Relaxed structures from a DFT study of interstitial O at the Σ7 (321)[-111] symmetric tilt grain boundary in CsCl-type NiAl

They can include metastable forms and reference structures, such as a clean host or a free molecule. Learned potentials proposed many of the starting structures, and made any amorphous part.

A periodic cell (Al102Ni102O), relaxed in r2SCAN with the first 30 atoms held:
205
Lattice="8.267 -6.1864 0 6.6136 6.1864 0 0 0 26.4882" pbc="T T T"
Ni 4.889 -1.065 0.619
Ni 9.85 -1.065 0.619
Al 2.415 -1.02 0.623
Al 7.375 -1.02 0.623
Al 12.336 -1.02 0.623
Ni 6.543 5.121 0.619
Al 7.396 -4.945 1.087
Al 4.09 1.241 1.087
Al 9.05 1.241 1.087
Ni 1.607 1.285 1.193
Ni 6.567 1.285 1.193
Ni 11.527 1.285 1.193
Al 2.444 1.019 24.663
Al 7.404 1.019 24.663
Al 12.364 1.019 24.663
Ni 3.351 -1.249 24.97
Al 5.839 -1.201 24.968
Ni 8.311 -1.249 24.97
Al 10.8 -1.201 24.968
Ni 13.272 -1.249 24.97
Al 7.493 4.985 24.968
Ni 8.145 -5.233 25.117
Ni 4.839 0.953 25.117
Ni 9.799 0.953 25.117
Ni 6.596 -3.211 26.038
Al 9.125 -3.242 26.006
Al 5.818 2.944 26.006
Al 10.779 2.944 26.006
Ni 3.29 2.975 26.038
Ni 8.25 2.975 26.038
Al 4 -2.75 2.138
Ni 6.436 -2.785 2.066
Ni 11.393 -2.785 2.058
Al 8.957 -2.748 2.13
Al 5.655 3.437 2.13
Ni 8.089 3.4 2.071
Al 0.773 -0.511 2.79
Ni 3.267 -0.48 2.771
Al 5.733 -0.514 2.796
Ni 8.226 -0.48 2.777
Al 10.691 -0.508 2.792
Ni 13.187 -0.474 2.766
Ni 8.153 -4.521 3.516
Al 2.377 1.663 3.541
Ni 4.843 1.663 3.511
Ni 9.805 1.662 3.528
Al 12.297 1.664 3.55
Al 7.339 1.659 3.552
Al 7.356 -2.303 4.317
Ni 9.853 -2.309 4.341
Al 12.312 -2.3 4.298
Ni 6.541 3.879 4.348
Al 9.01 3.884 4.319
Ni 4.896 -2.314 4.361
Ni 1.586 -0.094 5.057
Al 4.06 -0.104 5.072
Ni 6.546 -0.108 5.074
Al 9.024 -0.102 5.089
Ni 11.506 -0.098 5.061
Al 13.981 -0.094 5.065
Ni 6.541 -4.077 5.85
Al 9.019 -4.081 5.841
Ni 3.237 2.108 5.829
Al 5.712 2.094 5.825
Ni 8.199 2.1 5.855
Al 10.669 2.096 5.853
Ni 3.259 -1.876 6.619
Al 5.734 -1.874 6.643
Ni 8.215 -1.889 6.618
Al 10.69 -1.869 6.607
Ni 4.917 4.298 6.575
Al 7.394 4.317 6.612
Ni 8.161 -5.85 7.335
Al 2.389 0.339 7.327
Ni 4.857 0.336 7.345
Al 7.353 0.317 7.345
Al 12.314 0.332 7.34
Ni 9.824 0.318 7.398
Al 7.377 -3.656 8.143
Ni 6.554 2.542 8.127
Al 9.04 2.532 8.144
Al 4.075 2.551 8.114
Ni 4.895 -3.631 8.166
Ni 9.862 -3.595 8.169
Ni 11.573 -1.457 8.864
Al 5.763 4.743 8.881
Ni 8.269 4.734 8.903
Ni 6.627 -1.455 8.953
Al 4.123 -1.402 8.952
Al 9.069 -1.431 8.965
Al 8.989 -5.451 9.551
Al 5.679 0.737 9.589
Ni 8.11 0.73 9.601
Al 10.65 0.694 9.642
Ni 13.088 0.687 9.621
Ni 3.169 0.815 9.558
Al 5.811 -3.204 10.424
Ni 8.271 -3.205 10.436
Ni 4.944 3.034 10.408
Al 7.43 2.985 10.407
Ni 9.956 3.011 10.419
Al 10.729 -3.078 10.504
Al 2.436 -1.118 11.239
Ni 6.614 5.143 11.175
Ni 5.164 -1.071 11.296
Al 12.375 -1.029 11.347
Al 7.549 -1.044 11.449
Ni 1.49 1.232 11.685
Al 4.138 1.192 11.734
Ni 6.55 1.205 11.749
Al 9.058 1.206 11.735
Al 7.385 -5.048 11.774
Ni 11.532 1.235 11.762
Ni 10.048 -0.948 11.969
O 2.907 0.061 12.532
Al 4.13 -2.885 12.748
Al 5.827 3.374 12.724
Ni 6.617 -2.958 12.776
Al 9.083 -2.958 12.785
Ni 11.684 -2.924 12.835
Ni 8.275 3.234 12.781
Ni 8.318 -5.063 13.938
Al 7.514 1.068 13.879
Ni 9.991 1.09 13.887
Al 12.452 1.057 13.908
Al 2.515 1.152 13.938
Ni 5.074 1.29 13.919
Al 5.78 -1.152 14.263
Ni 8.278 -1.263 14.406
Al 10.776 -1.213 14.367
Al 7.434 4.972 14.397
Ni 13.251 -1.238 14.533
Ni 3.3 -1.331 14.568
Ni 6.754 -3.331 15.326
Ni 8.427 2.803 15.338
Al 9.191 -3.383 15.423
Ni 3.476 2.837 15.359
Al 5.932 2.842 15.417
Al 10.867 2.777 15.39
Ni 1.674 0.505 16.042
Al 4.181 0.536 16.039
Ni 6.644 0.537 16.019
Al 9.135 0.528 16.052
Ni 11.593 0.508 16.058
Al 14.084 0.553 16.084
Ni 5.071 -1.631 16.77
Al 7.528 -1.617 16.805
Ni 10.031 -1.64 16.797
Ni 6.713 4.564 16.84
Al 2.565 -1.646 16.852
Al 12.491 -1.629 16.857
Al 5.864 -3.854 17.578
Ni 8.329 -3.851 17.628
Al 2.56 2.321 17.591
Ni 5.026 2.328 17.625
Al 7.522 2.32 17.589
Ni 9.988 2.317 17.622
Ni 3.385 0.12 18.327
Al 5.86 0.112 18.341
Ni 8.338 0.113 18.33
Al 0.9 0.122 18.367
Al 10.815 0.111 18.363
Ni 13.292 0.128 18.351
Al 4.216 -2.083 19.113
Ni 6.694 -2.096 19.113
Al 9.172 -2.083 19.124
Ni 11.646 -2.1 19.138
Al 5.863 4.103 19.136
Ni 8.34 4.087 19.127
Al 7.5 -4.305 19.901
Ni 9.971 -4.288 19.878
Al 4.192 1.874 19.897
Ni 6.659 1.892 19.87
Al 9.152 1.874 19.895
Ni 11.624 1.897 19.866
Al 2.585 -0.331 20.602
Al 7.542 -0.332 20.601
Al 12.501 -0.329 20.612
Ni 5.078 -0.321 20.653
Ni 10.035 -0.324 20.663
Ni 6.73 5.87 20.665
Al 5.864 -2.539 21.401
Al 10.823 -2.541 21.413
Al 7.517 3.645 21.407
Ni 10 3.607 21.441
Ni 8.345 -2.577 21.451
Ni 5.037 3.606 21.452
Al 9.129 -4.776 22.227
Ni 6.608 -4.742 22.169
Ni 3.301 1.44 22.166
Al 5.822 1.407 22.223
Ni 8.26 1.441 22.165
Al 10.782 1.41 22.221
Ni 6.795 -0.768 22.849
Ni 1.836 -0.767 22.851
Ni 11.756 -0.765 22.855
Al 4.257 -0.714 22.884
Al 9.217 -0.71 22.889
Al 5.911 5.476 22.889
Al 7.477 -3.121 23.736
Ni 4.993 -3.023 23.661
Ni 9.952 -3.024 23.667
Al 4.17 3.063 23.737
Al 9.132 3.065 23.733
Ni 6.647 3.162 23.664

A periodic cell (Al102Ni102O), relaxed in r2SCAN with the first 30 atoms held:
205
Lattice="8.267 -6.1864 0 6.6136 6.1864 0 0 0 26.4882" pbc="T T T"
Ni 4.889 -1.065 0.619
Ni 9.85 -1.065 0.619
Al 2.415 -1.02 0.623
Al 7.375 -1.02 0.623
Al 12.336 -1.02 0.623
Ni 6.543 5.121 0.619
Al 7.396 -4.945 1.087
Al 4.09 1.241 1.087
Al 9.05 1.241 1.087
Ni 1.607 1.285 1.193
Ni 6.567 1.285 1.193
Ni 11.527 1.285 1.193
Al 2.444 1.019 24.663
Al 7.404 1.019 24.663
Al 12.364 1.019 24.663
Ni 3.351 -1.249 24.97
Al 5.839 -1.201 24.968
Ni 8.311 -1.249 24.97
Al 10.8 -1.201 24.968
Ni 13.272 -1.249 24.97
Al 7.493 4.985 24.968
Ni 8.145 -5.233 25.117
Ni 4.839 0.953 25.117
Ni 9.799 0.953 25.117
Ni 6.596 -3.211 26.038
Al 9.125 -3.242 26.006
Al 5.818 2.944 26.006
Al 10.779 2.944 26.006
Ni 3.29 2.975 26.038
Ni 8.25 2.975 26.038
Al 3.999 -2.759 2.128
Ni 6.432 -2.794 2.059
Al 8.961 -2.761 2.128
Ni 11.395 -2.795 2.065
Al 5.655 3.425 2.132
Ni 8.09 3.39 2.064
Al 0.776 -0.53 2.793
Ni 3.269 -0.496 2.773
Al 5.736 -0.526 2.791
Ni 8.231 -0.494 2.768
Al 10.697 -0.528 2.79
Ni 13.19 -0.497 2.771
Ni 8.156 -4.547 3.512
Al 2.384 1.638 3.543
Ni 4.851 1.642 3.519
Al 7.344 1.641 3.546
Ni 9.812 1.642 3.51
Al 12.304 1.64 3.538
Ni 4.899 -2.34 4.34
Al 7.359 -2.33 4.3
Ni 9.86 -2.339 4.341
Al 12.322 -2.332 4.312
Al 9.014 3.853 4.311
Ni 6.552 3.842 4.351
Ni 1.601 -0.141 5.064
Al 4.074 -0.135 5.074
Ni 6.562 -0.135 5.061
Al 9.033 -0.13 5.067
Ni 11.522 -0.132 5.055
Al 13.993 -0.138 5.071
Ni 6.553 -4.124 5.828
Al 9.027 -4.132 5.822
Ni 3.246 2.062 5.841
Al 5.721 2.056 5.842
Ni 8.204 2.065 5.848
Al 10.681 2.062 5.825
Ni 3.268 -1.931 6.596
Al 5.744 -1.917 6.61
Ni 8.226 -1.93 6.573
Al 10.706 -1.914 6.606
Ni 4.916 4.261 6.605
Al 7.398 4.266 6.624
Ni 8.189 -5.906 7.345
Al 2.411 0.27 7.341
Al 7.371 0.276 7.344
Ni 9.842 0.296 7.338
Al 12.333 0.281 7.339
Ni 4.875 0.271 7.36
Al 7.382 -3.714 8.111
Ni 9.863 -3.694 8.115
Al 4.085 2.47 8.128
Al 9.044 2.484 8.136
Ni 11.519 2.503 8.129
Ni 6.566 2.499 8.158
Al 4.122 -1.505 8.931
Ni 6.609 -1.527 8.902
Al 9.074 -1.491 8.863
Ni 11.574 -1.513 8.895
Al 5.783 4.696 8.92
Ni 8.271 4.672 8.925
Ni 3.185 0.638 9.616
Al 0.741 0.68 9.584
Al 5.714 0.663 9.591
Ni 8.16 0.662 9.625
Al 10.672 0.699 9.582
Ni 13.111 0.653 9.627
Al 5.775 -3.281 10.416
Al 10.776 -3.273 10.392
Ni 8.264 -3.237 10.367
Ni 4.998 2.935 10.394
Al 7.46 2.931 10.436
Ni 9.92 2.935 10.439
Ni 9.989 -1.101 11.113
Ni 5.038 -1.115 11.298
Al 7.457 -1.097 11.298
Al 12.428 -1.125 11.291
Ni 6.699 5.108 11.297
Al 2.507 -1.094 11.364
Ni 1.599 1.145 11.738
Al 4.125 1.078 11.748
Al 7.397 -5.085 11.774
Ni 6.556 1.132 11.759
Al 9.054 1.05 11.809
Ni 11.471 1.082 11.815
Al 9.069 -2.961 12.602
Al 4.146 -2.895 12.729
Ni 6.627 -2.95 12.71
Ni 3.466 3.151 12.705
Al 5.832 3.298 12.717
Ni 8.323 3.232 12.765
Al 10.891 -0.86 13.69
Ni 8.328 -5.006 13.916
Al 2.542 1.083 13.879
Ni 5.007 1.222 13.909
Al 7.459 1.207 13.925
Al 12.488 1.242 13.944
Ni 9.93 1.32 13.967
O 9.584 -2.061 14.083
Al 5.755 -1.115 14.196
Al 7.438 5.048 14.243
Ni 13.207 -1.181 14.445
Ni 3.307 -1.217 14.459
Ni 8.09 -0.972 14.632
Ni 6.779 -3.223 15.346
Ni 3.506 2.828 15.333
Al 9.227 -3.299 15.4
Al 5.903 2.893 15.393
Ni 8.41 2.946 15.351
Al 10.879 2.896 15.427
Ni 11.532 0.514 15.989
Ni 1.658 0.592 16.019
Al 4.157 0.582 16.05
Ni 6.597 0.582 16.049
Al 7.448 -5.575 16.051
Al 9.118 0.636 16.117
Al 2.56 -1.553 16.834
Ni 5.055 -1.565 16.82
Al 12.455 -1.586 16.808
Ni 6.716 4.638 16.779
Al 7.509 -1.552 16.896
Ni 9.988 -1.579 16.988
Al 5.862 -3.812 17.574
Ni 8.34 -3.771 17.611
Al 2.568 2.383 17.572
Ni 5.037 2.362 17.612
Al 7.511 2.394 17.583
Ni 9.98 2.412 17.639
Al 0.892 0.178 18.346
Ni 3.37 0.172 18.333
Ni 13.302 0.166 18.315
Al 5.852 0.166 18.373
Ni 8.341 0.188 18.385
Al 10.831 0.189 18.368
Ni 11.649 -2.054 19.143
Al 4.207 -2.027 19.134
Ni 8.336 4.149 19.125
Al 5.861 4.153 19.104
Ni 6.673 -2.054 19.155
Al 9.157 -2.038 19.181
Al 7.499 -4.269 19.891
Ni 9.974 -4.252 19.863
Al 4.194 1.918 19.891
Ni 6.667 1.943 19.861
Al 9.155 1.939 19.909
Ni 11.628 1.951 19.87
Al 2.577 -0.29 20.608
Al 7.533 -0.288 20.627
Al 12.504 -0.286 20.601
Ni 5.068 -0.284 20.675
Ni 10.032 -0.266 20.672
Ni 6.726 5.904 20.653
Al 5.859 -2.506 21.424
Al 10.818 -2.505 21.415
Ni 5.028 3.648 21.432
Al 7.511 3.684 21.406
Ni 8.337 -2.55 21.471
Ni 9.999 3.651 21.464
Al 9.129 -4.753 22.216
Ni 6.608 -4.717 22.161
Al 5.822 1.444 22.214
Al 10.784 1.444 22.224
Ni 3.3 1.473 22.158
Ni 8.261 1.477 22.166
Ni 1.834 -0.74 22.856
Al 4.257 -0.674 22.901
Ni 6.793 -0.734 22.865
Al 9.217 -0.679 22.898
Ni 11.753 -0.733 22.853
Al 5.91 5.5 22.889
Al 7.474 -3.116 23.742
Ni 4.99 -3.012 23.67
Ni 9.95 -3.014 23.664
Al 4.169 3.078 23.732
Al 9.127 3.077 23.739
Ni 6.644 3.176 23.66

A periodic cell (Al102Ni102O), relaxed in r2SCAN with the first 30 atoms held:
205
Lattice="8.267 -6.1864 0 6.6136 6.1864 0 0 0 26.4882" pbc="T T T"
Ni 4.889 -1.065 0.619
Ni 9.85 -1.065 0.619
Al 2.415 -1.02 0.623
Al 7.375 -1.02 0.623
Al 12.336 -1.02 0.623
Ni 6.543 5.121 0.619
Al 7.396 -4.945 1.087
Al 4.09 1.241 1.087
Al 9.05 1.241 1.087
Ni 1.607 1.285 1.193
Ni 6.567 1.285 1.193
Ni 11.527 1.285 1.193
Al 2.444 1.019 24.663
Al 7.404 1.019 24.663
Al 12.364 1.019 24.663
Ni 3.351 -1.249 24.97
Al 5.839 -1.201 24.968
Ni 8.311 -1.249 24.97
Al 10.8 -1.201 24.968
Ni 13.272 -1.249 24.97
Al 7.493 4.985 24.968
Ni 8.145 -5.233 25.117
Ni 4.839 0.953 25.117
Ni 9.799 0.953 25.117
Ni 6.596 -3.211 26.038
Al 9.125 -3.242 26.006
Al 5.818 2.944 26.006
Al 10.779 2.944 26.006
Ni 3.29 2.975 26.038
Ni 8.25 2.975 26.038
Ni 6.433 -2.782 2.061
Ni 11.398 -2.784 2.071
Al 4 -2.746 2.126
Al 8.963 -2.747 2.132
Al 5.654 3.438 2.134
Ni 8.089 3.402 2.06
Al 0.774 -0.508 2.791
Ni 3.27 -0.474 2.772
Al 5.734 -0.502 2.789
Ni 8.23 -0.47 2.762
Al 10.696 -0.509 2.79
Ni 13.19 -0.479 2.775
Ni 8.152 -4.521 3.514
Al 2.382 1.664 3.549
Ni 4.85 1.67 3.528
Al 7.339 1.669 3.543
Ni 9.809 1.669 3.509
Al 12.301 1.666 3.54
Ni 4.89 -2.297 4.336
Al 7.355 -2.292 4.296
Al 12.321 -2.296 4.319
Al 9.011 3.891 4.303
Ni 9.853 -2.304 4.353
Ni 6.552 3.879 4.35
Ni 1.593 -0.103 5.062
Al 4.071 -0.088 5.082
Ni 6.552 -0.082 5.059
Al 9.024 -0.089 5.058
Ni 11.512 -0.088 5.056
Al 13.989 -0.097 5.081
Ni 6.547 -4.071 5.83
Al 9.019 -4.093 5.823
Ni 3.242 2.113 5.85
Ni 8.201 2.12 5.832
Al 10.68 2.113 5.824
Al 5.718 2.111 5.861
Ni 3.269 -1.885 6.587
Al 5.74 -1.854 6.593
Ni 8.23 -1.878 6.568
Al 10.709 -1.857 6.622
Ni 4.911 4.32 6.615
Al 7.389 4.317 6.63
Al 2.4 0.323 7.329
Al 12.317 0.344 7.331
Al 7.363 0.353 7.335
Ni 9.825 0.36 7.312
Ni 8.175 -5.856 7.379
Ni 4.871 0.331 7.39
Ni 4.909 -3.583 8.142
Al 7.39 -3.633 8.111
Ni 9.858 -3.65 8.105
Al 4.086 2.545 8.136
Al 9.032 2.551 8.128
Ni 6.567 2.583 8.207
Ni 6.623 -1.448 8.843
Al 9.076 -1.422 8.848
Al 4.117 -1.415 8.944
Ni 11.596 -1.434 8.948
Ni 8.29 4.741 8.912
Al 5.775 4.785 8.955
Al 10.658 0.789 9.535
Al 8.997 -5.468 9.621
Ni 3.157 0.729 9.58
Al 5.704 0.712 9.63
Ni 8.149 0.734 9.611
Ni 13.095 0.819 9.569
Al 10.755 -3.198 10.371
Ni 8.273 -3.15 10.395
Ni 4.958 3.023 10.418
Ni 9.901 3.022 10.41
Al 5.757 -3.068 10.466
Al 7.434 3.103 10.489
Ni 9.947 -0.937 11.021
Al 7.414 -1.02 11.285
Al 12.485 -1.013 11.332
Al 2.551 -1.028 11.424
Al 7.392 -4.982 11.717
Ni 1.619 1.247 11.728
Al 4.114 1.183 11.715
Ni 6.605 1.233 11.742
Ni 11.52 1.212 11.699
Al 9.079 1.169 11.763
Ni 6.774 5.24 11.842
Ni 5.088 -0.95 11.943
Al 9.007 -2.953 12.732
Al 4.134 -2.953 12.758
Ni 6.657 -2.936 12.793
Ni 3.468 3.134 12.829
Al 5.815 3.25 12.756
Ni 8.311 3.211 12.811
O 10.26 -1.697 12.869
Ni 8.339 -5.087 13.868
Al 2.547 1.034 13.875
Al 7.516 0.992 13.898
Al 12.452 1.045 13.862
Ni 5.036 1.082 13.877
Ni 9.979 1.217 13.944
Al 7.475 4.966 14.33
Ni 3.336 -1.279 14.428
Al 5.814 -1.225 14.362
Ni 13.265 -1.273 14.45
Al 10.788 -1.149 14.495
Ni 8.223 -1.309 14.674
Ni 6.757 -3.402 15.36
Al 9.197 -3.448 15.43
Ni 3.45 2.799 15.361
Al 5.896 2.761 15.39
Ni 8.412 2.811 15.355
Al 10.872 2.812 15.426
Ni 1.692 0.484 16.028
Al 14.108 0.515 16.048
Al 4.177 0.519 16.052
Ni 6.633 0.499 16.068
Al 9.134 0.533 16.085
Ni 11.627 0.558 16.057
Ni 10.021 -1.663 16.8
Al 2.574 -1.647 16.819
Ni 5.061 -1.637 16.82
Al 12.5 -1.643 16.815
Ni 6.727 4.527 16.777
Al 7.512 -1.667 16.897
Al 5.864 -3.869 17.611
Al 2.556 2.297 17.592
Ni 5.023 2.31 17.622
Al 7.513 2.31 17.589
Ni 9.981 2.323 17.641
Ni 8.322 -3.894 17.654
Al 0.897 0.089 18.348
Ni 3.374 0.097 18.331
Ni 13.298 0.104 18.328
Al 5.853 0.104 18.373
Ni 8.336 0.11 18.355
Al 10.816 0.102 18.356
Al 4.207 -2.093 19.137
Al 9.17 -2.1 19.135
Ni 11.642 -2.108 19.101
Al 5.862 4.09 19.115
Ni 8.338 4.076 19.12
Ni 6.68 -2.112 19.158
Al 7.492 -4.329 19.912
Ni 9.963 -4.313 19.873
Al 4.187 1.865 19.895
Ni 6.657 1.89 19.876
Al 9.147 1.869 19.907
Ni 11.614 1.884 19.886
Al 2.581 -0.343 20.606
Al 7.541 -0.337 20.616
Al 12.5 -0.346 20.601
Ni 5.076 -0.331 20.669
Ni 10.034 -0.325 20.66
Ni 6.729 5.85 20.655
Al 5.858 -2.552 21.423
Al 10.822 -2.55 21.398
Ni 5.037 3.599 21.444
Al 7.515 3.637 21.407
Ni 8.342 -2.59 21.453
Ni 9.996 3.598 21.459
Ni 6.603 -4.757 22.176
Al 9.126 -4.787 22.227
Ni 3.299 1.435 22.165
Al 5.819 1.405 22.227
Ni 8.26 1.436 22.175
Al 10.778 1.4 22.233
Ni 11.755 -0.778 22.848
Ni 1.834 -0.774 22.852
Ni 6.795 -0.768 22.858
Al 4.255 -0.717 22.89
Al 9.217 -0.722 22.886
Al 5.908 5.462 22.884
Al 7.477 -3.125 23.738
Ni 4.99 -3.029 23.672
Ni 9.953 -3.026 23.662
Al 4.169 3.063 23.734
Al 9.129 3.063 23.739
Ni 6.646 3.159 23.667

A periodic cell (Al102Ni102O), relaxed in r2SCAN with the first 30 atoms held:
205
Lattice="8.267 -6.1864 0 6.6136 6.1864 0 0 0 26.4882" pbc="T T T"
Ni 4.889 -1.065 0.619
Ni 9.85 -1.065 0.619
Al 2.415 -1.02 0.623
Al 7.375 -1.02 0.623
Al 12.336 -1.02 0.623
Ni 6.543 5.121 0.619
Al 7.396 -4.945 1.087
Al 4.09 1.241 1.087
Al 9.05 1.241 1.087
Ni 1.607 1.285 1.193
Ni 6.567 1.285 1.193
Ni 11.527 1.285 1.193
Al 2.444 1.019 24.663
Al 7.404 1.019 24.663
Al 12.364 1.019 24.663
Ni 3.351 -1.249 24.97
Al 5.839 -1.201 24.968
Ni 8.311 -1.249 24.97
Al 10.8 -1.201 24.968
Ni 13.272 -1.249 24.97
Al 7.493 4.985 24.968
Ni 8.145 -5.233 25.117
Ni 4.839 0.953 25.117
Ni 9.799 0.953 25.117
Ni 6.596 -3.211 26.038
Al 9.125 -3.242 26.006
Al 5.818 2.944 26.006
Al 10.779 2.944 26.006
Ni 3.29 2.975 26.038
Ni 8.25 2.975 26.038
Ni 6.432 -2.786 2.058
Ni 11.396 -2.787 2.071
Al 3.997 -2.749 2.13
Al 8.961 -2.749 2.13
Al 5.654 3.436 2.138
Ni 8.09 3.401 2.066
Al 0.773 -0.514 2.796
Ni 3.266 -0.481 2.777
Al 5.731 -0.508 2.792
Ni 8.227 -0.474 2.766
Al 10.693 -0.511 2.79
Ni 13.188 -0.481 2.771
Ni 8.15 -4.524 3.511
Ni 4.845 1.662 3.527
Al 7.337 1.664 3.55
Ni 9.807 1.665 3.516
Al 12.298 1.662 3.541
Al 2.379 1.659 3.552
Ni 4.893 -2.31 4.341
Al 7.352 -2.3 4.298
Ni 9.848 -2.308 4.347
Al 12.317 -2.303 4.319
Al 9.01 3.883 4.317
Ni 6.549 3.872 4.361
Ni 1.586 -0.108 5.074
Al 4.064 -0.102 5.089
Ni 6.546 -0.098 5.061
Al 9.021 -0.095 5.065
Ni 11.506 -0.095 5.056
Al 13.981 -0.104 5.071
Ni 6.544 -4.079 5.829
Al 9.02 -4.093 5.825
Ni 8.194 2.108 5.85
Al 10.673 2.105 5.841
Ni 3.239 2.1 5.855
Al 5.709 2.095 5.853
Ni 3.255 -1.89 6.618
Al 5.73 -1.87 6.607
Ni 8.224 -1.889 6.575
Al 10.701 -1.87 6.611
Ni 4.913 4.309 6.619
Al 7.388 4.312 6.643
Ni 8.164 -5.851 7.343
Al 2.393 0.316 7.344
Al 7.354 0.331 7.34
Ni 9.815 0.335 7.334
Al 12.31 0.338 7.327
Ni 4.864 0.317 7.398
Al 7.383 -3.637 8.114
Ni 9.861 -3.646 8.127
Al 4.08 2.531 8.144
Al 9.031 2.529 8.142
Ni 4.903 -3.596 8.169
Ni 6.549 2.554 8.165
Ni 6.613 -1.458 8.865
Ni 11.576 -1.453 8.903
Al 9.07 -1.444 8.879
Al 5.777 4.783 8.95
Al 4.11 -1.432 8.965
Ni 8.281 4.73 8.953
Al 8.987 -5.45 9.588
Ni 3.15 0.729 9.601
Al 5.69 0.693 9.642
Ni 8.129 0.687 9.621
Al 10.643 0.734 9.55
Ni 13.091 0.812 9.558
Ni 8.252 -3.154 10.407
Al 10.737 -3.203 10.407
Ni 4.997 3.011 10.419
Al 7.465 2.981 10.423
Ni 9.925 2.98 10.436
Al 5.769 -3.079 10.503
Al 12.357 -1.118 11.239
Ni 9.921 -1.045 11.17
Al 7.415 -1.03 11.346
Ni 6.813 5.115 11.287
Al 2.587 -1.045 11.448
Al 7.445 -4.995 11.735
Ni 1.589 1.204 11.749
Al 4.098 1.206 11.735
Ni 11.41 1.232 11.686
Al 9.039 1.137 11.775
Ni 6.572 1.234 11.762
Ni 5.088 -0.948 11.966
O 12.825 0.061 12.533
Al 9.134 -2.811 12.723
Al 5.784 3.302 12.747
Al 4.123 -2.957 12.785
Ni 11.581 -2.952 12.781
Ni 6.723 -2.924 12.835
Ni 8.27 3.228 12.776
Ni 8.38 -4.895 13.919
Al 2.553 1.068 13.879
Ni 5.03 1.091 13.887
Al 7.492 1.058 13.909
Ni 9.971 1.125 13.939
Al 12.434 1.154 13.938
Al 7.433 5.035 14.263
Ni 3.317 -1.262 14.405
Al 5.815 -1.212 14.366
Al 10.739 -1.213 14.397
Ni 8.29 -1.237 14.533
Ni 13.219 -1.331 14.565
Ni 3.466 2.804 15.337
Ni 8.406 2.857 15.327
Ni 6.782 -3.348 15.359
Al 9.238 -3.343 15.417
Al 5.906 2.779 15.39
Al 10.844 2.805 15.423
Ni 1.683 0.538 16.019
Ni 11.594 0.507 16.043
Al 14.1 0.537 16.039
Al 4.174 0.529 16.052
Ni 6.631 0.509 16.059
Al 9.123 0.554 16.084
Al 2.567 -1.616 16.805
Ni 5.07 -1.639 16.797
Ni 10.019 -1.622 16.84
Ni 6.724 4.556 16.77
Al 7.53 -1.628 16.858
Al 12.485 -1.645 16.851
Al 5.866 -3.864 17.591
Ni 8.332 -3.857 17.625
Al 2.562 2.321 17.588
Ni 5.027 2.318 17.622
Al 7.516 2.334 17.578
Ni 9.982 2.337 17.628
Al 0.899 0.113 18.341
Ni 3.376 0.114 18.33
Ni 13.304 0.12 18.326
Al 5.854 0.112 18.363
Ni 8.33 0.129 18.351
Al 10.82 0.123 18.367
Al 4.212 -2.082 19.124
Ni 6.686 -2.1 19.138
Al 9.169 -2.083 19.136
Ni 11.646 -2.099 19.127
Al 5.869 4.105 19.112
Ni 8.347 4.092 19.113
Al 7.498 -4.312 19.897
Ni 9.965 -4.294 19.869
Al 4.191 1.875 19.895
Ni 6.663 1.898 19.866
Al 9.152 1.882 19.901
Ni 11.623 1.899 19.878
Al 2.581 -0.331 20.601
Al 7.541 -0.328 20.612
Al 12.505 -0.331 20.602
Ni 5.074 -0.323 20.663
Ni 10.036 -0.316 20.665
Ni 6.731 5.866 20.653
Al 5.862 -2.54 21.413
Al 10.823 -2.541 21.407
Ni 5.039 3.608 21.441
Al 7.517 3.648 21.401
Ni 8.344 -2.58 21.452
Ni 9.998 3.611 21.451
Al 9.128 -4.779 22.223
Ni 6.608 -4.746 22.166
Ni 3.3 1.441 22.165
Al 5.822 1.411 22.221
Ni 8.261 1.445 22.169
Al 10.782 1.411 22.226
Ni 1.835 -0.767 22.849
Ni 6.795 -0.765 22.855
Ni 11.756 -0.766 22.851
Al 4.256 -0.709 22.889
Al 9.217 -0.71 22.889
Al 5.91 5.472 22.884
Al 7.477 -3.123 23.737
Ni 4.991 -3.024 23.667
Ni 9.953 -3.024 23.663
Al 4.171 3.065 23.733
Al 9.13 3.066 23.737
Ni 6.646 3.164 23.661
